Relaxed structures from a DFT study of As on N's site in AlN (P63mc)

They can include metastable forms, forms that only their symmetry keeps from distorting, and reference structures, such as a clean host or a free molecule. Many lattices were held, and may come from another functional. Learned potentials proposed many of the starting structures, and made any amorphous part.

A supercell with the defect (80 Al, 1 As and 79 N atoms, charge +2, net moment 2 μB), relaxed in HSE06:
160
Lattice="-12.4285 0 0 6.2142 -5.3817 9.9579 -1.5536 13.4542 0" pbc="T T T"
Al -12.435 1.773 0.007
Al -6.216 1.794 0.017
Al -3.111 1.802 0.025
Al -4.662 4.479 0.006
Al -6.199 7.17 0.003
Al -3.123 7.172 0.003
Al -7.758 9.884 0.011
Al -4.662 9.868 0.005
Al -1.563 9.883 0.009
Al -12.426 12.56 0.008
Al -9.319 12.559 0.012
Al -6.209 12.564 0.01
Al -3.117 12.557 0.007
Al -10.875 6.262 1.703
N -10.875 4.411 1.8
N -9.281 7.204 1.824
N -0.039 7.204 1.825
N -10.874 -0.903 1.901
N -7.764 -0.902 1.907
N -4.654 -0.889 1.905
N -1.564 -0.9 1.901
N -9.316 1.774 1.895
N -6.215 1.795 1.913
N -3.108 1.801 1.916
N -0.004 1.775 1.901
N -7.775 4.486 1.904
N -4.661 4.482 1.908
N -1.546 4.487 1.904
N -6.213 7.174 1.9
N -3.108 7.176 1.901
N -10.874 9.863 1.897
N -7.761 9.874 1.904
N -4.662 9.869 1.903
N -1.559 9.873 1.899
Al -10.874 0.887 2.486
Al -7.759 0.889 2.493
Al -4.66 0.903 2.502
Al -1.565 0.89 2.492
Al -9.316 3.561 2.47
Al -6.215 3.585 2.497
Al -3.107 3.589 2.5
Al -0.006 3.563 2.473
Al -7.763 6.277 2.469
Al -4.661 6.274 2.477
Al -1.559 6.279 2.469
Al -9.316 8.99 2.477
Al -6.212 8.971 2.483
Al -3.11 8.974 2.483
Al -0.005 8.991 2.477
Al -10.874 11.664 2.49
Al -7.757 11.673 2.491
Al -4.666 11.662 2.497
Al -1.56 11.671 2.482
As 1.553 6.246 4.197
N -9.32 -1.784 4.388
N -6.188 -1.758 4.394
N -3.119 -1.797 4.402
N -0.017 -1.756 4.381
N -7.74 0.876 4.396
N -4.657 0.912 4.409
N -1.588 0.88 4.395
N 1.554 0.888 4.39
N -9.284 3.501 4.376
N -0.042 3.499 4.377
N -6.22 3.591 4.403
N -3.103 3.596 4.404
N -7.751 6.289 4.382
N -4.661 6.271 4.377
N -1.572 6.291 4.382
N -6.213 8.967 4.389
N -3.107 8.973 4.39
N -9.279 9.067 4.38
N -0.042 9.067 4.381
Al -7.76 -0.905 4.974
Al -4.649 -0.871 4.996
Al -1.572 -0.897 4.977
Al 1.552 -0.9 4.979
Al -9.291 1.721 4.976
Al -0.033 1.72 4.975
Al -6.209 1.794 4.993
Al -3.113 1.801 4.994
Al -7.778 4.474 4.982
Al -4.662 4.483 4.975
Al -1.544 4.476 4.984
Al -6.17 7.181 4.979
Al -3.153 7.185 4.979
Al -7.72 9.936 4.975
Al -4.663 9.868 4.978
Al -1.599 9.943 4.98
Al 1.554 9.897 4.989
Al 1.551 4.106 5.073
Al -9.027 7.414 5.111
Al -0.299 7.416 5.115
N -6.212 -3.593 6.871
N -3.106 -3.6 6.872
N -0.001 -3.584 6.878
N 3.106 -3.586 6.885
N -7.772 -0.904 6.871
N -4.658 -0.889 6.92
N -1.55 -0.903 6.873
N 1.552 -0.901 6.88
N -6.209 1.792 6.918
N -3.111 1.795 6.919
N 0.002 1.788 6.873
N 3.104 1.788 6.874
N -7.78 4.491 6.876
N -4.66 4.496 6.871
N -1.541 4.492 6.877
N 1.553 4.451 6.906
N -9.303 7.198 6.918
N -6.217 7.173 6.873
N -3.103 7.175 6.873
N -0.019 7.2 6.92
Al -3.089 -1.811 7.449
Al -6.214 3.609 7.448
Al -3.107 3.61 7.449
Al -6.229 -1.801 7.452
Al 0.001 -1.79 7.477
Al 3.102 -1.787 7.474
Al -7.781 0.882 7.453
Al -4.659 0.899 7.495
Al -1.541 0.882 7.455
Al 1.552 0.889 7.47
Al -0.02 3.568 7.498
Al 3.126 3.569 7.498
Al -7.748 6.269 7.501
Al -4.66 6.284 7.474
Al -1.573 6.269 7.504
Al 1.553 6.273 7.463
Al -6.212 8.969 7.471
Al -3.105 8.969 7.474
Al 0.001 9.011 7.516
Al 3.103 9.007 7.512
N -6.244 -1.822 9.342
N -3.077 -1.824 9.341
N -1.526 0.883 9.348
N 4.633 0.884 9.348
N -6.221 3.625 9.344
N -3.1 3.625 9.345
N -4.662 -4.486 9.367
N -1.543 -4.493 9.369
N 1.555 -4.476 9.392
N 4.649 -4.484 9.388
N 0.003 -1.798 9.374
N 3.103 -1.795 9.373
N 1.553 0.892 9.369
N -0.004 3.583 9.383
N 3.11 3.585 9.382
N -7.771 6.287 9.38
N -4.659 6.288 9.368
N -1.55 6.285 9.383
N 1.55 6.276 9.354
N -4.66 0.894 9.514
Al -4.659 -1.02 9.857
Al -6.307 1.851 9.863
Al -3.014 1.851 9.863
Al -3.096 -3.613 9.955
Al -1.545 -0.908 9.955
Al 4.652 -0.906 9.956
Al -4.66 4.501 9.952

A supercell with the defect (80 Al, 1 As and 79 N atoms, charge +2), relaxed in HSE06:
160
Lattice="-12.4285 0 0 6.2142 -5.3817 9.9579 -1.5536 13.4542 0" pbc="T T T"
Al -12.429 1.792 0.017
Al -9.323 1.795 0.018
Al -6.21 1.789 0.011
Al -3.111 1.791 0.01
Al -7.755 4.481 0.012
Al -4.66 4.474 0.006
Al -1.567 4.48 0.01
Al -6.192 7.168 0.002
Al -3.129 7.169 0.001
Al -7.758 9.904 0.008
Al -1.563 9.901 0
Al -9.319 12.568 0.006
Al -6.205 12.566 0.01
Al -3.117 12.564 0.006
Al -10.875 6.405 1.602
N -9.238 7.246 1.742
N -0.083 7.245 1.741
N -10.875 -0.879 1.896
N -7.769 -0.888 1.908
N -4.655 -0.884 1.913
N -1.557 -0.883 1.906
N -9.338 1.843 1.915
N -6.212 1.795 1.916
N -3.108 1.799 1.914
N 0.015 1.842 1.914
N -7.781 4.49 1.909
N -4.66 4.483 1.906
N -1.539 4.491 1.907
N -6.204 7.179 1.888
N -3.117 7.18 1.887
N -10.877 9.867 1.877
N -7.761 9.895 1.903
N -4.659 9.883 1.899
N -1.559 9.89 1.89
N -10.875 4.735 2.392
Al -10.874 0.907 2.501
Al -7.771 0.906 2.491
Al -4.658 0.901 2.511
Al -1.553 0.909 2.492
Al -6.212 3.59 2.496
Al -3.108 3.592 2.497
Al -7.756 6.293 2.459
Al -4.66 6.281 2.482
Al -1.565 6.294 2.459
Al -9.313 8.99 2.454
Al -6.209 8.975 2.471
Al -3.108 8.977 2.471
Al -0.011 8.989 2.455
Al -10.88 11.663 2.477
Al -7.759 11.68 2.5
Al -4.664 11.669 2.501
Al -1.554 11.675 2.481
Al -9.295 3.611 2.588
Al -0.026 3.61 2.587
As 1.552 6.013 4.035
N -9.323 -1.823 4.376
N -6.189 -1.788 4.422
N -3.126 -1.8 4.425
N -0.005 -1.794 4.379
N -7.743 0.851 4.392
N -4.659 0.888 4.441
N -1.582 0.858 4.393
N 1.555 0.864 4.402
N -6.212 3.575 4.398
N -3.108 3.578 4.398
N -7.671 6.259 4.36
N -4.66 6.27 4.375
N -1.651 6.261 4.359
N -9.294 8.985 4.359
N -6.208 8.96 4.377
N -3.111 8.968 4.377
N -0.03 8.985 4.362
N -9.259 3.458 4.46
N -0.062 3.459 4.46
Al -7.774 -0.932 4.959
Al -4.656 -0.894 5.015
Al -1.555 -0.921 4.964
Al 1.556 -0.931 4.976
Al -9.287 1.691 5
Al -0.034 1.691 5.001
Al -6.223 1.789 4.977
Al -3.1 1.795 4.98
Al -7.761 4.471 4.993
Al -4.66 4.485 4.96
Al -1.56 4.473 4.994
Al -9.089 7.246 4.978
Al -6.167 7.172 4.972
Al -3.154 7.177 4.971
Al -0.235 7.249 4.98
Al -4.662 9.849 4.965
Al 1.552 9.839 4.965
Al -7.743 9.87 4.958
Al -1.576 9.884 4.97
Al 1.553 4.068 5.177
N -9.325 7.16 6.842
N 0.002 7.163 6.842
N -6.219 -3.617 6.86
N -3.105 -3.613 6.866
N 0.001 -3.601 6.873
N 3.108 -3.607 6.866
N -7.79 -0.918 6.855
N -1.533 -0.915 6.86
N 1.554 -0.918 6.877
N -6.231 1.804 6.902
N -3.091 1.806 6.905
N 0.006 1.766 6.891
N 3.101 1.766 6.89
N -7.783 4.492 6.881
N -4.66 4.499 6.855
N -1.538 4.493 6.882
N -6.216 7.174 6.874
N -3.104 7.173 6.874
N 1.553 4.408 6.984
N -4.661 -0.884 7.067
Al -6.295 -1.849 7.422
Al -3.028 -1.848 7.425
Al -7.791 0.865 7.446
Al -1.53 0.867 7.449
Al -4.661 0.985 7.428
Al -6.218 3.632 7.431
Al -3.102 3.634 7.434
Al 1.551 6.248 7.448
Al 0.015 -1.812 7.475
Al 3.093 -1.816 7.469
Al 1.554 0.869 7.479
Al -0.03 3.553 7.517
Al 3.137 3.552 7.515
Al -7.763 6.277 7.475
Al -4.659 6.288 7.468
Al -1.556 6.277 7.478
Al -6.214 8.96 7.47
Al -3.1 8.956 7.475
Al 0.004 8.964 7.469
Al 3.096 8.954 7.471
N -6.246 -1.805 9.341
N -3.078 -1.802 9.344
Al -4.662 -0.92 9.325
N -1.514 0.873 9.329
N 4.621 0.872 9.327
N -6.224 3.651 9.312
N -3.097 3.654 9.317
N -4.662 -4.464 9.37
N -1.558 -4.474 9.379
N 1.556 -4.484 9.366
N 4.662 -4.479 9.371
N 0 -1.801 9.376
N 3.108 -1.802 9.371
N 1.554 0.882 9.37
N -0.014 3.582 9.398
N 3.12 3.582 9.394
N -7.776 6.304 9.365
N -4.661 6.302 9.365
N -1.545 6.303 9.37
N 1.553 6.284 9.351
N -4.661 0.943 9.493
Al -6.359 1.889 9.829
Al -2.963 1.89 9.829
Al -4.662 4.512 9.935
Al 1.554 4.49 9.954
Al -6.216 7.192 9.956
